Relaxed structures: Ba2CN2Br2

In Ba2CN2Br2, a fraction x of the Br atoms was replaced by Cl. Every composition used one cell of 7 atoms with 2 of these sites, and the atoms and the lattice relaxed.

Ba2CN2Br2 (C2/m), relaxed in WC (GPAW):
{"group": "C2/m", "cell": {"a": 10.299, "b": 4.633, "c": 7.685, "beta": 96.55}, "sites": [["Ba", "4i", 0.1766, 0.5, 0.7839], ["Br", "4i", 0.1337, 0.5, 0.3485], ["C", "2a", 0, 0, 0], ["N", "4i", 0.1115, 0, 0.9545]]}

Ba2CN2Br2 (C2/m), relaxed in SG4 (VASP):
{"group": "C2/m", "cell": {"a": 10.261, "b": 4.622, "c": 7.698, "beta": 96.43}, "sites": [["Ba", "4i", 0.1769, 0.5, 0.7847], ["Br", "4i", 0.1339, 0.5, 0.3493], ["C", "2a", 0, 0, 0], ["N", "4i", 0.112, 0, 0.9548]]}

Ba2CN2Br2 (C2/m), relaxed in LDA (SIESTA):
{"group": "C2/m", "cell": {"a": 10.242, "b": 4.562, "c": 7.405, "beta": 96.65}, "sites": [["Ba", "4i", 0.1749, 0.5, 0.7821], ["Br", "4i", 0.1331, 0.5, 0.3433], ["C", "2a", 0, 0, 0], ["N", "4i", 0.1138, 0, 0.9532]]}

Ba2CN2BrCl (Cm), relaxed in PBEsol (our DFT code):
{"group": "Cm", "cell": {"a": 10.106, "b": 4.57, "c": 7.614, "beta": 96.84}, "sites": [["Ba", "2a", 0.1772, 0.5, 0.7776], ["Ba", "2a", 0.3217, 0, 0.2221], ["Br", "2a", 0.3672, 0, 0.65], ["C", "2a", 0.4997, 0.5, 0.0005], ["Cl", "2a", 0.1349, 0.5, 0.3489], ["N", "2a", 0.1124, 0, 0.9523], ["N", "2a", 0.3869, 0.5, 0.0485]]}

Ba2CN2BrCl (Cm), relaxed in WC (GPAW):
{"group": "Cm", "cell": {"a": 10.143, "b": 4.591, "c": 7.626, "beta": 96.87}, "sites": [["Ba", "2a", 0.177, 0.5, 0.7771], ["Ba", "2a", 0.322, 0, 0.2222], ["Br", "2a", 0.367, 0, 0.6503], ["C", "2a", 0.4996, 0.5, 0.0004], ["Cl", "2a", 0.1351, 0.5, 0.3493], ["N", "2a", 0.1119, 0, 0.9524], ["N", "2a", 0.3873, 0.5, 0.0483]]}

Ba2CN2BrCl (Cm), relaxed in SG4 (VASP):
{"group": "Cm", "cell": {"a": 10.104, "b": 4.579, "c": 7.644, "beta": 96.72}, "sites": [["Ba", "2a", 0.1773, 0.5, 0.7784], ["Ba", "2a", 0.3216, 0, 0.2216], ["Br", "2a", 0.3669, 0, 0.6492], ["C", "2a", 0.4996, 0.5, 0.0004], ["Cl", "2a", 0.1353, 0.5, 0.3496], ["N", "2a", 0.1125, 0, 0.9527], ["N", "2a", 0.3868, 0.5, 0.048]]}

Ba2CN2BrCl (Cm), relaxed in HSE06 (our DFT code):
{"group": "Cm", "cell": {"a": 10.153, "b": 4.62, "c": 7.827, "beta": 96.52}, "sites": [["Ba", "2a", 0.1781, 0.5, 0.7809], ["Ba", "2a", 0.3208, 0, 0.2211], ["Br", "2a", 0.3666, 0, 0.6457], ["C", "2a", 0.4998, 0.5, 0.0008], ["Cl", "2a", 0.1352, 0.5, 0.3501], ["N", "2a", 0.1113, 0, 0.9543], ["N", "2a", 0.3882, 0.5, 0.0471]]}

Ba2CN2BrCl (Cm), relaxed in LDA (SIESTA):
{"group": "Cm", "cell": {"a": 10.076, "b": 4.533, "c": 7.335, "beta": 97.06}, "sites": [["Ba", "2a", 0.1752, 0.5, 0.7743], ["Ba", "2a", 0.3238, 0, 0.2237], ["Br", "2a", 0.3675, 0, 0.6582], ["C", "2a", 0.4997, 0.5, 0.0003], ["Cl", "2a", 0.1347, 0.5, 0.3434], ["N", "2a", 0.114, 0, 0.9499], ["N", "2a", 0.3851, 0.5, 0.0502]]}

Ba2CN2Cl2 (C2/m), relaxed in WC (GPAW):
{"group": "C2/m", "cell": {"a": 9.948, "b": 4.547, "c": 7.566, "beta": 97.37}, "sites": [["Ba", "4i", 0.1781, 0.5, 0.7705], ["C", "2a", 0, 0, 0], ["Cl", "4i", 0.1343, 0.5, 0.3504], ["N", "4i", 0.113, 0, 0.9485]]}

Ba2CN2Cl2 (C2/m), relaxed in SG4 (VASP):
{"group": "C2/m", "cell": {"a": 9.915, "b": 4.537, "c": 7.574, "beta": 97.24}, "sites": [["Ba", "4i", 0.1784, 0.5, 0.7712], ["C", "2a", 0, 0, 0], ["Cl", "4i", 0.1344, 0.5, 0.3513], ["N", "4i", 0.1135, 0, 0.9488]]}

Ba2CN2Cl2 (C2/m), relaxed in HSE06 (our DFT code):
{"group": "C2/m", "cell": {"a": 9.989, "b": 4.581, "c": 7.712, "beta": 97.0}, "sites": [["Ba", "4i", 0.1788, 0.5, 0.7725], ["C", "2a", 0, 0, 0], ["Cl", "4i", 0.1346, 0.5, 0.3532], ["N", "4i", 0.1121, 0, 0.9501]]}

Ba2CN2Cl2 (C2/m), relaxed in LDA (SIESTA):
{"group": "C2/m", "cell": {"a": 9.854, "b": 4.498, "c": 7.291, "beta": 97.68}, "sites": [["Ba", "4i", 0.1766, 0.5, 0.7679], ["C", "2a", 0, 0, 0], ["Cl", "4i", 0.1341, 0.5, 0.3427], ["N", "4i", 0.1151, 0, 0.9452]]}
